Relaxed structures from a DFT study of these cases:
- As in place of one Cu atom 1.0 Å below the Al-terminated θ-CuAl2(001) surface
- As in place of one Cu atom 3.5 Å below the Al-terminated θ-CuAl2(001) surface

They can include metastable forms, forms that only their symmetry keeps from distorting, and reference structures, such as a clean host or a free molecule. Many lattices were held, and may come from another functional. Learned potentials proposed many of the starting structures, and made any amorphous part.

A slab (48 Al, 1 As and 19 Cu atoms), relaxed in rev-vdW-DF2 with the first 24 atoms held:
68
Lattice="8.5418 0 0 0 8.5418 0 0 0 25.7" pbc="T T F"
Al 2.135 0.783 5.5
Al 5.054 2.135 5.5
Al 7.758 2.135 5.5
Al 2.135 3.488 5.5
Al 6.406 5.054 5.5
Al 0.783 6.406 5.5
Al 3.488 6.406 5.5
Al 6.406 7.758 5.5
Cu 0 0 6.717
Cu 4.271 0 6.717
Cu 0 4.271 6.717
Cu 4.271 4.271 6.717
Al 6.406 0.783 7.934
Al 0.783 2.135 7.934
Al 3.488 2.135 7.934
Al 6.406 3.488 7.934
Al 2.135 5.054 7.934
Al 5.054 6.406 7.934
Al 7.758 6.406 7.934
Al 2.135 7.758 7.934
Cu 0 0 9.15
Cu 4.271 0 9.15
Cu 0 4.271 9.15
Cu 4.271 4.271 9.15
Al 2.131 0.789 10.359
Al 5.06 2.14 10.359
Al 7.784 2.139 10.367
Al 2.131 3.513 10.366
Al 6.41 5.029 10.367
Al 0.758 6.402 10.366
Al 3.482 6.401 10.359
Al 6.412 7.753 10.359
Cu 4.271 -0.001 11.528
Cu 0.001 -0.001 11.562
Cu 0 4.27 11.592
Cu 4.271 4.27 11.562
Al 6.413 0.8 12.739
Al 3.47 2.139 12.738
Al 5.074 6.4 12.738
Al 2.132 7.738 12.738
Al 0.754 2.142 12.795
Al 6.415 3.517 12.795
Al 2.129 5.022 12.796
Al 7.791 6.397 12.796
Cu 4.272 8.54 13.9
Cu 4.272 4.269 14.003
Cu 0.001 8.54 14.003
Cu 0.002 4.269 14.095
Al 2.146 0.744 15.123
Al 5.021 2.125 15.121
Al 3.527 6.413 15.123
Al 6.399 7.791 15.122
Al 7.764 2.14 15.193
Al 2.131 3.487 15.192
Al 6.415 5.049 15.191
Al 0.784 6.398 15.193
Cu 4.275 8.539 16.375
Cu 4.274 4.267 16.519
Cu 0.003 8.538 16.521
Al 6.369 0.742 17.488
Al 3.534 2.091 17.492
Al 0.885 2.172 17.481
Al 6.452 3.389 17.48
Al 2.099 5.15 17.481
Al 5.014 6.443 17.492
Al 7.661 6.362 17.481
Al 2.18 7.799 17.493
As 0.004 4.268 18.741

A slab (48 Al, 1 As and 19 Cu atoms), relaxed in rev-vdW-DF2 with the first 24 atoms held:
68
Lattice="8.5418 0 0 0 8.5418 0 0 0 25.7" pbc="T T F"
Al 2.135 0.783 5.5
Al 5.054 2.135 5.5
Al 7.758 2.135 5.5
Al 2.135 3.488 5.5
Al 6.406 5.054 5.5
Al 0.783 6.406 5.5
Al 3.488 6.406 5.5
Al 6.406 7.758 5.5
Cu 0 0 6.717
Cu 4.271 0 6.717
Cu 0 4.271 6.717
Cu 4.271 4.271 6.717
Al 6.406 0.783 7.934
Al 0.783 2.135 7.934
Al 3.488 2.135 7.934
Al 6.406 3.488 7.934
Al 2.135 5.054 7.934
Al 5.054 6.406 7.934
Al 7.758 6.406 7.934
Al 2.135 7.758 7.934
Cu 0 0 9.15
Cu 4.271 0 9.15
Cu 0 4.271 9.15
Cu 4.271 4.271 9.15
Al 2.123 0.786 10.366
Al 5.041 2.14 10.357
Al 7.756 2.124 10.366
Al 2.14 3.502 10.357
Al 6.402 5.041 10.357
Al 0.786 6.419 10.365
Al 3.501 6.402 10.357
Al 6.418 7.756 10.366
Cu 0 0 11.634
Cu 4.271 0.001 11.56
Cu -0.001 4.271 11.56
Cu 4.271 4.271 11.573
Al 6.32 0.836 12.694
Al 0.834 2.224 12.696
Al 7.707 6.321 12.694
Al 2.222 7.706 12.695
Al 3.484 2.117 12.786
Al 6.426 3.485 12.788
Al 2.115 5.057 12.786
Al 5.058 6.428 12.786
Cu 4.27 0.002 14.042
Cu 4.27 4.273 13.974
Cu 8.54 4.273 14.046
As 8.54 0.002 14.197
Al 5.076 2.124 15.19
Al 2.12 3.471 15.19
Al 6.419 5.08 15.189
Al 3.46 6.424 15.187
Al 2.254 0.807 15.402
Al 7.74 2.258 15.412
Al 0.795 6.29 15.409
Al 6.284 7.744 15.407
Cu 4.268 4.277 16.409
Cu 4.266 0.005 16.649
Cu 8.538 4.276 16.659
Cu 8.537 0.007 16.9
Al 6.37 0.973 17.58
Al 0.974 2.171 17.58
Al 3.649 2.211 17.609
Al 6.33 3.65 17.608
Al 2.203 4.902 17.605
Al 4.884 6.342 17.608
Al 7.562 6.381 17.579
Al 2.162 7.58 17.577
